Relaxed surfaces of Cs6As2Se7 (P-1)

Miller indices refer to the conventional cell with roughly a = 10.0 Å, b = 11.6 Å, c = 9.7 Å, alpha = 84.7°, beta = 81.3°, gamma = 90.8°. A slab's termination, or an adsorbate's site, needn't be the most stable one. Unless it was free, the lattice is the bulk crystal's, which may come from another functional.

A (111) slab (8 As, 24 Cs and 28 Se atoms), relaxed in r2SCAN+rVV10 with the first 24 atoms held:
60
Lattice="12.8428 0 0 5.2817 13.4345 0 0 0 29.7745" pbc="T T F"
Cs 16.892 13.053 12.783
Se 6.412 3.881 12.894
Se 9.923 6.3 12.865
Cs 4.567 0.263 12.97
Se 2.639 3.162 13.329
Se 6.962 11.297 13.374
Se 13.351 12.261 13.411
Cs 13.456 6.057 13.497
Cs 10.442 9.667 13.539
Se 11.638 3.032 13.568
Cs 6.706 7.536 13.617
Cs 15.653 9.502 14.618
Cs 8.592 2.064 15.156
Cs 0.96 1.899 16.236
Cs 4.696 4.03 16.157
Se 12.607 8.533 16.207
Cs 10.789 5.509 16.278
Se 4.44 0.269 16.4
Se 8.763 8.403 16.445
Se 16.175 12.739 16.364
Cs 6.835 11.302 16.805
Se 14.322 5.265 16.909
Se 4.99 7.685 16.881
Cs 12.635 11.947 16.992
Cs 9.093 13.173 8.354
Cs 4.238 9.435 9.692
Cs 11.031 7.753 9.787
Se 6.011 12.507 9.81
Se 4.368 2.942 9.918
Se 10.378 4.052 9.919
Cs 7.109 5.728 9.938
Se 14.963 12.208 9.904
Se 7.709 9.11 10.349
Cs 13.526 2.659 10.443
Se 11.223 11.413 10.449
Cs 7.749 1.573 10.51
As 7.681 11.372 11.089
As 13.391 11.241 11.27
Se 13.934 8.995 11.535
Se 3.755 6.312 11.593
As 4.27 4.079 11.976
As 9.868 4.025 12.262
As 14.376 7.541 17.513
As 7.132 7.486 17.799
Se 10.311 2.57 18.24
Se 7.648 5.254 18.181
As 10.854 0.324 18.505
As 3.722 0.193 18.686
Se 0.18 0.152 19.325
Cs 10.719 8.907 19.331
Cs 16.496 9.993 19.264
Se 3.693 2.456 19.425
Cs 4.293 5.838 19.836
Se 13.867 7.514 19.856
Se 7.034 8.624 19.856
Se 14.563 12.792 19.87
Cs 13.214 3.813 19.987
Se 10.673 12.493 19.965
Cs 7.164 2.13 20.083
Cs 7.59 11.827 21.42

A (111) slab (8 As, 24 Cs and 28 Se atoms), relaxed in r2SCAN+rVV10 with the first 24 atoms held:
60
Lattice="12.8428 0 0 5.2817 13.4345 0 0 0 28.6977" pbc="T T F"
Cs 10.68 9.227 12.244
Se 3.711 2.475 12.327
Se 0.2 0.055 12.355
Cs 16.48 9.872 12.431
Se 13.593 7.471 12.836
Se 14.552 12.771 12.791
Se 7.14 8.435 12.872
Cs 7.244 2.231 12.958
Cs 4.231 5.841 13
Se 10.708 12.641 13.029
Cs 13.337 3.71 13.079
Cs 9.442 5.676 14.08
Cs 7.662 11.672 14.618
Cs 11.327 0.204 15.619
Cs 4.578 1.683 15.739
Se 6.395 4.707 15.669
Cs 12.872 11.507 15.697
Se 9.964 8.913 15.826
Se 2.551 4.577 15.907
Se 16.353 9.877 15.862
Se 11.622 3.859 16.342
Cs 13.466 7.476 16.266
Se 8.11 1.439 16.371
Cs 6.423 8.121 16.454
Cs 8.215 2.068 8.773
Cs 10.848 5.607 9.11
Cs 4.608 4.303 9.161
Se 12.59 8.469 9.228
Se 4.918 0.62 9.326
Se 16.162 12.99 9.32
Se 8.748 8.416 9.391
Cs 1.211 1.82 9.494
Cs 6.601 11.144 9.744
Se 14.202 5.138 9.914
Se 4.982 7.748 9.883
Cs 12.757 11.743 9.973
As 14.289 7.462 10.5
As 7.121 7.47 10.708
Se 7.646 5.182 10.951
Se 10.424 2.662 11.377
As 3.911 0.272 11.497
As 10.896 0.374 11.504
As 13.768 3.54 17.194
As 7.91 3.642 17.201
Se 1.397 1.252 17.321
Se 9.457 12.166 17.747
As 9.983 9.878 17.99
As 15.657 9.886 18.198
Cs 4.346 5.605 18.725
Se 12.121 9.6 18.815
Se 15.744 12.21 18.784
Cs 10.502 6.204 18.954
Cs 10.61 2.094 19.204
Se 8.355 8.932 19.307
Se 6.903 3.293 19.371
Se 13.784 4.358 19.378
Se 4.513 8.879 19.469
Cs 12.495 13.045 19.537
Cs 6.255 11.741 19.587
Cs 3.607 1.846 19.925

A (-111) slab (8 As, 24 Cs and 28 Se atoms), relaxed in r2SCAN+rVV10 with the first 26 atoms held:
60
Lattice="14.4354 0 0 6.9677 13.246 0 0 0 27.3244" pbc="T T F"
Cs 13.571 6.9 11.353
As 9.663 4.348 11.488
Se 0.388 0.292 11.619
Se 4.129 3.168 11.597
Se 15.42 11.542 11.966
Cs 11.343 0.364 12.204
Cs 6.686 6.433 12.16
Se 12.011 10.03 12.222
Se 11.763 3.94 12.446
Se 17.08 6.454 12.559
Cs 7.333 1.642 12.696
Cs 10.542 13.071 12.995
Cs 15.086 3.467 13.334
Cs 10.22 7.474 13.99
Cs 7.296 11.116 14.329
Cs 17.973 9.299 14.629
Se 8.226 4.486 14.765
Se 13.543 7 14.879
Se 13.296 0.911 15.103
Cs 13.963 10.576 15.121
Cs 4.185 4.507 15.165
Se 16.854 12.644 15.359
Se 6.741 7.773 15.727
Se 10.483 10.649 15.706
As 15.643 6.592 15.837
Cs 11.735 4.04 15.971
Cs 15.921 12.715 8.426
Cs 6.275 3.217 8.6
Se 13.955 9.675 8.926
Se 19.37 12.438 8.885
Cs 2.407 1.229 9.009
Cs 12.68 2.856 9.205
Se 4.623 6.141 9.233
Cs 9.895 9.588 9.389
Se 15.674 4.524 9.603
Se 9.353 2.523 9.907
Cs 17.615 9.262 9.956
As 6.942 11.812 9.977
Se 12.555 13.031 9.968
Se 9.917 6.295 10.206
As 3.172 5.13 10.707
As 13.491 11.012 10.744
Se 6.491 9.829 11.215
Se 4.379 1.111 16.11
As 7.699 5.81 16.618
As 18.783 13.175 16.58
Se 15.389 4.645 17.119
As 10.896 12.375 17.348
Cs 7.691 1.678 17.368
Se 15.953 8.418 17.417
Se 19.719 11.155 17.357
Se 9.632 6.417 17.722
Cs 0.975 1.353 17.936
Se 6.248 4.799 18.091
Cs 12.627 8.085 18.119
Cs 8.463 9.712 18.316
Se 11.351 1.266 18.399
Se 12.903 11.748 18.439
Cs 4.596 7.724 18.724
Cs 16.353 11.471 18.898

A (10-1) slab (8 As, 24 Cs and 28 Se atoms), relaxed in r2SCAN+rVV10 with the first 28 atoms held:
60
Lattice="11.5979 0 0 -0.7525 14.9479 0 0 0 30.4319" pbc="T T F"
Se 8.25 7.065 12.756
Cs 4.989 5.829 13.086
Cs 10.177 12.953 13.144
Cs 0.274 6.208 13.344
Cs 2.229 10.8 13.387
As 8.764 1.499 13.628
Cs 5.301 13.524 13.648
Se 7.217 10.677 13.712
Se 6.771 2.698 13.763
Se 10.533 2.96 13.937
Se 10.706 9.514 14.201
As 8.487 8.785 14.397
Cs 3.164 2.376 14.587
Se 2.928 7.736 15.115
Se 8.056 14.892 15.317
Cs 8.573 5.304 15.845
As 2.497 13.843 16.035
Se 0.278 13.114 16.231
Se 1.204 4.72 16.495
Se 4.965 4.982 16.669
Se 3.767 11.951 16.719
As 2.973 6.181 16.804
Cs 5.683 9.104 16.784
Cs 8.755 11.828 17.045
Cs 11.462 1.472 17.088
Cs 6.747 1.851 17.346
Cs 0.806 9.675 17.288
Se 3.486 0.615 17.676
Cs 2.498 10.117 8.101
Se 2.117 14.565 8.369
Se -0.072 5.437 9.665
As 2.293 5.698 9.721
Se 0.352 11.808 10.214
Cs 0.479 1.691 10.278
As 2.132 13.295 10.268
Cs 5.323 1.249 10.411
Se 4.193 12.175 10.418
Cs 10.662 8.7 10.685
Se 2.658 7.8 10.927
Cs 5.995 9.2 10.888
Cs 8.64 4.159 10.96
Se 2.995 3.928 11.179
Se 8.788 0.504 11.526
Se 1.948 14.461 12.285
Se 9.036 8.167 18.147
Se 2.949 7.176 18.906
Se 8.742 3.752 19.253
Cs 3.096 3.521 19.472
Cs 4.989 13.427 19.544
Se 8.326 14.828 19.505
Cs 0.321 13.927 19.747
Cs 6.413 6.431 20.021
Se 6.791 10.453 20.014
Cs 11.257 5.989 20.154
As 8.852 9.333 20.164
Se 10.632 10.82 20.218
As 9.444 1.982 20.711
Se 0.211 2.243 20.767
Se 8.867 8.062 22.063
Cs 8.486 12.511 22.331

A (011) slab (8 As, 24 Cs and 28 Se atoms), relaxed in r2SCAN+rVV10 with the first 26 atoms held:
60
Lattice="9.9964 0 0 -1.6381 14.3422 0 0 0 31.9232" pbc="T T F"
Cs 2.108 8.412 12.998
As 8.068 8.511 13.204
Cs 4.83 0.919 13.545
Se 5.693 8.557 13.459
Se 1.234 1.408 13.564
Cs 5.691 5.054 13.892
Cs -0.195 11.706 13.876
As 9.17 0.617 14.258
Cs 0.495 4.855 14.804
Cs 4.91 11.675 14.849
Se 7.825 2.388 14.906
Se -0.931 8.31 15.354
Se 3.346 6.751 15.926
Se 7.645 13.465 15.998
Se 1.925 11.907 16.569
Se 4.805 3.487 17.017
Cs 2.137 1.019 17.12
Cs 6.081 8.542 17.074
As 3.46 5.257 17.665
Cs 6.938 0.82 18.031
Cs 1.189 8.51 18.047
Se 1.399 4.466 18.36
Cs 7.799 4.955 18.378
Se 5.298 11.66 18.464
As 2.923 11.705 18.72
Cs -1.113 11.805 18.926
Se 1.394 12.032 7.767
Cs 4.948 0.57 8.395
Se 2.145 2.94 8.904
Cs 0.76 6.694 9.224
Se 3.308 9.159 9.417
As 1.845 10.941 9.72
Cs 5.392 6.502 10.172
Cs -0.377 13.985 10.311
Se 5.575 3.079 10.73
Se -0.117 10.104 10.671
Cs 6.177 10.822 10.677
As 3.172 3.018 11.037
Cs 9.07 3.131 11.256
Se 2.844 12.389 11.316
Se 2.599 5.155 11.898
Se 8.53 6.458 12.101
Se 6.515 13.932 12.417
Se 4.476 6.285 19.506
Se 2.461 13.758 19.822
Se 0.033 0.719 20.026
Se 8.147 7.828 20.607
Cs 3.559 2.743 20.667
As 9.457 2.857 20.886
Se 7.054 2.795 21.194
Cs 4.814 9.395 21.246
Se 1.112 10.113 21.252
Cs 1.371 6.231 21.612
Cs 5.599 13.714 21.752
As -0.85 9.276 22.203
Se 7.683 11.058 22.506
Cs 0.234 13.523 22.7
Se 0.488 2.934 23.02
Cs 7.681 5.304 23.529
Se -0.399 8.185 24.157

A (001) slab (8 As, 24 Cs and 28 Se atoms), relaxed in r2SCAN+rVV10 with the first 33 atoms held:
60
Lattice="9.9964 0 0 -0.1609 11.5967 0 0 0 35.1752" pbc="T T F"
Se 3.507 3.729 12.276
Cs 0.656 1.568 12.705
Cs 1.35 6.455 12.683
Se 1.234 9.77 14.081
Cs 4.83 9.393 14.393
Se 7.825 11.395 14.427
Se 8.19 7.638 14.462
As 3.62 3.776 14.569
As 9.17 9.644 15.126
Se 4.6 5.782 15.233
Se 4.965 2.025 15.267
Cs 7.96 4.027 15.301
Se 1.56 3.651 15.614
Cs 2.298 0.255 16.989
Cs 1.444 6.965 17.011
Se 9.283 9.691 17.418
Cs 7.099 0.715 17.801
Cs 6.548 7.591 17.757
Cs 3.746 3.925 18.554
As 9.706 4.137 18.641
Se 7.332 4.341 18.801
Se 3.563 8.911 18.883
Se 0.175 1.924 19.259
Se 4.257 0.811 20.003
Se 0.708 5.421 20.378
Se 6.936 9.991 20.46
As 4.561 10.195 20.62
Cs 0.525 10.407 20.707
Cs 7.329 2.02 21.46
Cs 7.719 6.741 21.504
Se 4.984 4.641 21.843
Cs 2.133 2.48 22.272
Cs 2.827 7.367 22.25
Cs 5.362 7.058 7.774
Cs 5.587 0.457 7.885
Se 5.725 3.793 9.021
Se 8.768 1.388 9.174
As 8.141 3.687 9.218
Cs 1.862 3.393 9.251
Se 2.481 7.73 9.506
Se 2.679 11.499 10.112
Se 5.894 9.477 10.224
As 3.542 9.414 10.839
Cs 9.448 9.755 10.755
Se 8.691 4.311 11.475
Cs 6.089 1.373 11.745
Cs 5.85 6.267 11.81
Se 2.738 10.696 23.943
Se 9.69 8.547 24.076
Cs 6.454 10.32 24.051
Se 9.53 0.798 24.222
As 4.958 4.713 24.161
Se 6.04 6.672 24.815
Se 6.1 2.853 24.946
As 0.602 10.535 24.912
Se 2.741 4.784 24.981
Cs 9.126 4.799 25.042
Cs 3.027 7.962 26.442
Cs 3.066 1.619 26.519
Se 0.666 10.486 27.211

A (01-1) slab (8 As, 24 Cs and 28 Se atoms), relaxed in r2SCAN+rVV10 with the first 26 atoms held:
60
Lattice="9.9964 0 0 1.3164 15.7478 0 0 0 29.7845" pbc="T T F"
Se 4.6 10.639 12.24
Cs 5.852 4.898 12.427
Cs 0.656 5.756 12.792
As 3.62 8.642 12.931
Cs 1.444 12.659 12.934
Cs 6.548 13.61 13.146
Se 3.563 15.342 13.239
Cs 7.96 9.287 13.36
Se 5.619 1.41 13.835
As 3.245 1.67 13.838
Cs 9.205 1.891 13.778
Se 1.56 9.178 13.837
Se 4.965 7.676 14.549
Se 7.985 5.397 15.235
Se 1.395 3.895 15.947
As 9.706 11.403 15.947
Se 7.332 11.662 15.95
Cs 3.746 11.182 16.006
Cs 4.991 3.786 16.424
Se 10.704 13.478 16.546
Cs 7.719 15.211 16.639
Cs 1.511 0.414 16.851
As 9.33 4.43 16.854
Cs 2.298 7.316 16.993
Cs 7.099 8.175 17.358
Se 8.351 2.434 17.545
Se 7.934 14.416 8.023
Se 5.699 5.182 8.801
As 8.071 5.186 8.958
Cs 5.997 8.779 9.048
Cs 1.848 4.939 9.116
Se 1.386 13.062 9.088
Cs 4.964 13.078 9.542
As 9.181 13.549 9.736
Cs 0.755 0.71 9.984
Cs 5.746 1.694 10.006
Cs 1.12 9.678 10.015
Se 8.74 7.172 10.171
Se 8.728 3.505 10.546
Se 8.145 11.605 10.56
Se 3.578 7.248 11.081
Se 9.231 15.064 11.507
Se 2.795 2.994 11.912
Se 10.156 10.079 17.873
Se 5.036 13.757 18.278
Se 9.373 5.825 18.703
Se 4.806 1.468 19.225
Se 4.223 9.568 19.238
Se 4.211 5.901 19.613
Cs 1.835 3.395 19.77
Cs 7.205 11.379 19.778
Cs 2.2 12.363 19.8
As 5.086 15.272 20.048
Cs 9.304 15.742 20.243
Se 1.569 0.01 20.697
Cs 6.954 4.293 20.736
Cs 1.107 8.133 20.668
As 4.879 7.887 20.826
Se 7.251 7.891 20.984
Se 6.333 14.405 21.761

A (1-11) slab (8 As, 24 Cs and 28 Se atoms), relaxed in r2SCAN+rVV10 with the first 22 atoms held:
60
Lattice="12.8428 0 0 5.7011 14.0968 0 0 0 27.7537" pbc="T T F"
Cs 11.719 5.449 11.634
Se 7.342 1.695 11.731
Se 2.409 5.924 12.115
Cs 7.353 13.034 12.182
Se 3.569 1.797 12.565
Se 8.553 6.865 12.623
Cs 14.396 12.599 12.693
Se 12.568 1.961 12.781
Cs 5.161 8.949 12.845
Cs 5.626 4.732 12.933
Cs 10.372 9.866 13.438
Cs 9.522 3.013 14.316
Cs 14.267 8.147 14.82
Cs 1.89 3.929 14.909
Se 7.325 10.918 14.973
Cs 5.497 0.28 15.061
Se 11.34 6.013 15.131
Se 16.324 11.082 15.189
Se 4.641 6.954 15.638
Cs 18.241 13.942 15.572
Se 12.552 11.184 16.023
Cs 8.174 7.43 16.12
Cs 8.215 12.94 8.515
Se 13.619 6.684 8.735
Se 4.815 1.574 8.912
Cs 7.553 4.004 8.881
Cs 4.445 9.898 8.939
Cs 14.128 13.968 8.913
Se 9.602 6.813 8.972
Cs 11.656 9.552 9.085
Se 10.841 2.645 9.444
Cs 1.624 3.305 9.801
Se 5.861 6.906 9.968
Se 17.535 13.189 10.058
As 15.203 7.442 10.291
As 8.028 7.586 10.446
Se 8.058 9.947 10.456
As 5.205 0.974 11.134
As 10.977 1.09 11.188
Se 10.91 12.729 11.154
Se 14.347 9.517 11.279
Se 5.546 3.361 16.475
Se 8.983 0.15 16.6
As 8.916 11.789 16.566
As 14.689 11.905 16.62
Se 11.835 2.931 17.298
As 11.865 5.293 17.307
As 4.69 5.437 17.463
Se 8.06 13.786 17.695
Se 14.032 5.973 17.786
Cs 5.427 9.573 17.952
Se 9.053 10.234 18.31
Cs 8.237 3.326 18.669
Cs 2.605 2.981 18.814
Se 10.291 6.066 18.782
Se 15.078 11.305 18.842
Cs 11.466 13.008 18.841
Cs 12.34 8.875 18.872
Se 6.274 6.194 19.019
Cs 17.379 14.035 19.239

A (1-10) slab (8 As, 24 Cs and 28 Se atoms), relaxed in r2SCAN+rVV10 with the first 26 atoms held:
60
Lattice="9.7233 0 0 -2.5817 14.9852 0 0 0 31.6242" pbc="T T F"
Cs 4.971 14.642 12.98
Se -1.271 9.392 13.12
Cs 1.678 7.222 13.294
Cs 1.693 11.901 13.483
As 7.462 11.417 13.707
Se 5.185 11.135 13.779
Se 1.957 3.85 14.039
As -0.32 3.568 14.111
Cs 5.449 3.084 14.335
Cs 5.463 7.763 14.525
Se 8.413 5.593 14.698
Cs 2.171 0.343 14.838
Se 8.7 1.997 15.658
Se -1.534 12.015 15.823
Se 2.904 14.184 15.802
Se 2.52 9.368 15.931
Cs -0.858 8.617 16.808
Cs 4.918 11.579 17.279
Cs 1.629 4.487 17.465
As 5.956 0.687 17.55
Se 3.975 1.994 17.717
Se 4.685 6.692 17.713
As 2.704 7.999 17.88
Cs 7.032 4.199 17.965
Cs 1.161 12.092 18.151
Cs 9.518 0.069 18.622
Se 0.91 14.471 8.146
Cs 2.067 10.973 8.155
Se 5.111 5.7 8.348
Cs 5.896 2.147 9.01
Se 4.242 13.648 9.63
Cs 0.516 0.319 9.798
Se 2.153 7.693 9.834
As 4.487 7.139 10.085
As 1.869 13.826 10.208
Cs 2.324 4.018 10.25
Cs 6.035 10.594 10.345
Cs 7.964 6.344 10.883
Se 4.115 0.71 11.661
Se 8.678 2.973 11.955
Se 4.655 5.665 12.005
Se -1.523 12.984 12.177
Se 3.56 14.365 19.53
Se 7.665 11.517 19.618
Se -0.213 6.651 19.783
Se 3.105 9.423 19.751
Se 0.262 3.032 20.472
Cs 6.398 8.268 20.683
Cs 3.181 5.556 20.92
Cs 3.411 0.936 21.126
As -0.699 4.981 21.331
Se 6.732 4.657 21.623
Cs 4.452 12.07 21.84
As -1.44 12.207 21.785
Se 0.859 12.428 21.866
Se -2.363 14.316 22.098
Cs 0.685 8.931 22.456
Se 7.439 10.685 23.307
Se 0.328 5.401 23.351
Cs 8.456 2.08 23.542

A (110) slab (8 As, 24 Cs and 28 Se atoms), relaxed in r2SCAN+rVV10 with the first 26 atoms held:
60
Lattice="9.7233 0 0 0.4557 15.4093 0 0 0 31.0215" pbc="T T F"
Cs 5.793 5.646 12.711
Se 2.566 7.975 12.961
Cs 4.21 1.887 13.25
As 1.839 5.792 13.223
Cs 5.261 10.287 13.245
Se 4.995 13.813 13.348
Se 9.285 5.82 13.513
Cs 9.613 2.337 13.612
Cs 9.018 9.346 13.616
As 2.717 13.841 13.638
Se 1.99 11.658 13.901
Cs 8.486 13.987 14.151
Se 2.829 4.899 15.133
Se 2.014 15.126 15.429
Se 6.62 7.672 15.592
Se 6.557 1.75 15.751
Se 7.275 11.343 16.047
Cs 3.243 8.422 16.47
Cs 5.209 14.06 16.937
As 8.538 1.383 17.017
Cs 9.564 6.034 16.96
As 6.804 9.385 17.246
Cs 5.779 4.734 17.304
Cs 0.866 12.118 17.327
Cs 2.376 2.346 17.793
Se 8.523 14.834 18.217
Se 7.732 3.088 7.587
Se 4.429 1.828 9.122
Cs 7.848 15.309 9.124
Cs 4.345 6.878 9.193
As 6.171 3.436 9.323
Cs 1.001 2.018 9.367
Se 4.351 10.338 9.524
As 6.742 10.342 9.458
Cs 9.143 5.618 9.83
Cs 4.436 13.754 9.884
Cs 1.06 10.82 10.503
Se 7.299 8.359 10.692
Se 7.491 12.104 10.933
Se 7.344 2.662 11.278
Se 2.537 4.498 11.393
Se 1.584 14.704 11.75
Se 8.771 8.992 18.605
Se 8.692 3.059 18.751
Se 3.922 11.058 18.82
Se 2.875 5.986 19.145
Cs 7.212 12.148 20
Se 4.002 14.574 20.245
Cs 6.132 1.424 20.719
As 3.31 12.385 20.67
Cs 5.635 8.448 20.764
Se 6.09 4.931 20.853
Se 1.001 12.401 20.995
Cs 0.438 0.437 21.098
As 3.787 5.063 21.133
Cs 1.661 9.017 21.051
Se 2.953 2.904 21.315
Cs 9.73 5.108 21.4
Se 4.398 11.476 22.462
Se 3.173 6.368 22.905

A (001) slab (16 As, 48 Cs and 56 Se atoms), relaxed in r2SCAN+rVV10 with the first 70 atoms held:
120
Lattice="11.5979 0 0 0.2773 19.9909 0 0 0 35.5142" pbc="T T F"
Cs 1.165 4.129 12.232
Cs 1.304 14.125 12.232
Cs 5.88 3.673 12.276
Cs 6.019 13.669 12.276
Se 3.819 6.437 12.615
Se 3.958 16.432 12.615
Cs 6.575 8.556 13.022
Cs 1.698 9.318 13.044
Cs 6.713 18.551 13.022
Cs 1.836 19.313 13.044
Se 9.89 8.626 14.42
Se 10.029 18.622 14.42
Cs 9.464 5.035 14.732
Cs 9.603 15.031 14.732
Se 7.663 1.7 14.8
Se 11.424 2.014 14.766
Se 7.801 11.696 14.8
Se 11.563 12.009 14.766
As 3.864 6.323 14.908
As 4.003 16.318 14.908
As 9.655 0.693 15.465
As 9.793 10.688 15.465
Cs 4.055 1.981 15.64
Se 2.095 5.002 15.606
Se 5.856 5.316 15.572
Cs 4.194 11.976 15.64
Se 2.233 14.998 15.606
Se 5.995 15.311 15.572
Se 3.767 8.385 15.953
Se 3.906 18.381 15.953
Cs 0.362 7.694 17.328
Cs 7.083 8.455 17.35
Cs 0.501 17.689 17.328
Cs 7.222 18.451 17.35
Se 9.7 0.579 17.757
Se 9.839 10.575 17.757
Cs 0.756 2.887 18.14
Cs 7.638 3.343 18.096
Cs 0.894 12.882 18.14
Cs 7.777 13.338 18.096
Cs 4.011 6.195 18.893
Cs 4.15 16.191 18.893
As 4.14 0.233 18.98
As 4.279 10.228 18.98
Se 4.377 2.604 19.14
Se 4.516 12.6 19.14
Se 8.999 6.309 19.222
Se 9.138 16.304 19.222
Se 2.06 9.794 19.598
Se 2.199 19.789 19.598
Se 0.891 5.728 20.342
Se 1.029 15.723 20.342
Se 5.549 9.213 20.717
Se 5.688 19.208 20.717
Se 10.033 2.922 20.799
Se 10.171 12.917 20.799
As 10.27 5.293 20.959
Cs 10.537 9.326 21.046
As 10.408 15.289 20.959
Cs 10.676 19.322 21.046
Cs 6.772 2.183 21.843
Cs 2.057 2.639 21.799
Cs 6.91 12.179 21.843
Cs 2.195 12.635 21.799
Se 4.71 4.947 22.182
Se 4.849 14.943 22.182
Cs 7.466 7.066 22.589
Cs 2.589 7.828 22.611
Cs 7.604 17.062 22.589
Cs 2.728 17.823 22.611
Cs 6.297 15.123 7.651
Cs 6.864 4.369 8.322
Cs 0.135 4.382 8.37
Cs 11.662 14.268 8.363
Se 8.421 13.085 9.294
As 3.382 1.753 9.377
Se 3.55 4.165 9.463
Cs 3.229 8.031 9.535
As 3.493 11.785 9.461
Se 3.544 14.219 9.503
Cs 3.271 18.01 9.536
Se 1.088 1.227 9.674
Se 1.209 11.204 9.682
Se 7.695 7.36 9.759
Se 7.913 17.435 9.786
Se 11.602 17.219 10.473
Se 11.417 7.093 10.582
Se 9.235 3.978 10.867
Cs 9.714 10.288 11.061
Cs 9.605 0.521 11.233
Se 9.405 14.08 11.169
As 9.247 6.374 11.257
As 9.493 16.605 11.275
Se 4.337 0.842 11.396
Se 4.368 10.904 11.528
Se 10.787 7.074 24.202
Se 10.933 17.11 24.284
Se 8.554 0.197 24.406
Cs 10.384 3.419 24.366
Se 8.677 10.158 24.446
Cs 10.521 13.328 24.362
As 4.795 4.995 24.5
As 4.922 14.991 24.503
Se 0.812 0.452 24.583
Se 0.968 10.392 24.684
Cs 4.871 10.811 25.093
Se 6.749 3.916 25.17
Se 6.851 13.859 25.161
Se 2.92 3.9 25.312
Se 4.898 7.216 25.317
Se 3.033 13.906 25.295
Se 5.045 17.218 25.304
As 10.798 19.248 25.254
Cs 4.83 0.833 25.359
As 10.643 9.169 25.387
Cs 8.1 6.995 26.617
Cs 1.697 7.019 26.663
Cs 8.202 16.847 26.757
Cs 1.873 16.974 26.827
Se 10.732 19.185 27.555

A (01-1) slab (8 As, 24 Cs and 28 Se atoms), relaxed in r2SCAN+rVV10 with the first 28 atoms held:
60
Lattice="9.9964 0 0 1.3164 15.7478 0 0 0 30.0081" pbc="T T F"
As 8.229 4.866 12.536
Se 5.854 5.126 12.539
Se 1.234 13.107 12.537
Cs 2.269 4.645 12.595
Cs 4.83 12.997 13.013
Se 9.227 6.942 13.135
Cs 6.242 8.674 13.228
Cs 1.35 9.625 13.44
As 9.17 13.642 13.443
Cs 0.821 0.78 13.582
Cs 5.622 1.639 13.947
Se 8.19 11.645 14.134
Se 8.694 3.484 14.37
Se 3.507 7.213 14.773
Se 9.283 15.072 15.235
Se 2.78 3.052 15.638
Se 4.6 10.639 15.874
Cs 5.852 4.898 16.061
Cs 0.656 5.756 16.426
As 3.62 8.642 16.565
Cs 1.444 12.659 16.568
Cs 6.548 13.61 16.78
Se 3.563 15.342 16.873
Cs 7.96 9.287 16.995
Cs 9.205 1.891 17.413
Se 5.619 1.41 17.469
As 3.245 1.67 17.472
Se 1.56 9.178 17.471
Se 6.556 10.165 8.075
Se 2.504 11.926 8.449
Cs 5.61 13.653 8.512
Se 3.31 4.039 9.12
As 2.143 1.975 9.259
Cs 5.12 7.032 9.253
Cs 10.172 5.956 9.425
Cs 11.066 14.986 9.592
Cs 6.36 2.451 10.19
Se 2.199 8.647 10.183
Se 5.652 10.518 10.209
Cs 9.27 10.971 10.264
Se 10.123 2.606 10.411
As 3.142 10.797 10.353
Se 3.35 0.594 10.87
Se 7.856 14.562 11.728
Se 4.934 7.722 18.28
Se 8.124 5.942 19.138
Se 1.35 3.93 19.597
Cs 3.52 11.313 19.744
As 9.648 11.487 19.655
Cs 5.114 4.085 19.818
Se 7.138 11.766 19.799
Se 10.591 13.637 19.826
Cs 1.724 7.299 20.416
Cs 1.302 0.58 20.583
As 9.33 4.561 20.749
Cs 7.67 15.253 20.755
Se 8.163 2.497 20.888
Cs 7.18 8.631 21.496
Se 10.286 10.359 21.56
Se 6.234 12.119 21.933

A (1-11) slab (8 As, 24 Cs and 28 Se atoms), relaxed in r2SCAN+rVV10 with the first 30 atoms held:
60
Lattice="12.8428 0 0 5.7011 14.0968 0 0 0 30.6967" pbc="T T F"
As 5.205 1.018 12.626
Se 10.894 12.786 12.673
As 10.859 1.163 12.786
Se 14.523 9.468 12.762
Cs 11.719 5.449 13.106
Se 7.342 1.695 13.202
Se 2.409 5.924 13.587
Cs 7.353 13.034 13.653
Se 3.569 1.797 14.036
Se 8.553 6.865 14.094
Cs 14.396 12.599 14.164
Se 12.568 1.961 14.252
Cs 5.161 8.949 14.316
Cs 5.626 4.732 14.405
Cs 10.372 9.866 14.909
Cs 9.522 3.013 15.788
Cs 14.267 8.147 16.292
Cs 1.89 3.929 16.381
Se 7.325 10.918 16.444
Cs 5.497 0.28 16.533
Se 11.34 6.013 16.603
Se 16.324 11.082 16.661
Cs 18.241 13.942 17.043
Se 4.641 6.954 17.11
Se 12.552 11.184 17.495
Cs 8.174 7.43 17.591
Se 5.37 3.411 17.935
As 9.034 11.715 17.91
Se 9 0.093 18.023
As 14.688 11.861 18.07
Cs 11.496 4.855 8.521
Cs 8.325 12.969 10.041
Se 13.664 6.734 10.172
Se 4.713 1.655 10.431
Se 9.58 6.904 10.396
Cs 7.54 3.838 10.462
Cs 4.409 10.081 10.453
Cs 11.74 9.703 10.71
Se 10.917 2.676 10.944
Cs 1.663 3.247 11.424
Se 5.853 6.947 11.397
As 15.307 7.419 11.771
Se 17.356 13.229 11.784
As 7.998 7.613 11.93
Se 8.079 9.957 11.951
Se 11.815 2.922 18.746
As 11.895 5.265 18.767
As 4.587 5.46 18.925
Se 8.239 13.746 18.913
Se 14.04 5.932 19.299
Cs 5.388 9.631 19.273
Se 8.976 10.202 19.753
Cs 8.153 3.176 19.986
Cs 2.641 2.798 20.243
Cs 12.353 9.04 20.235
Se 10.314 5.974 20.301
Se 15.18 11.223 20.266
Se 6.229 6.145 20.525
Cs 17.269 14.006 20.655
Cs 8.397 8.024 22.175
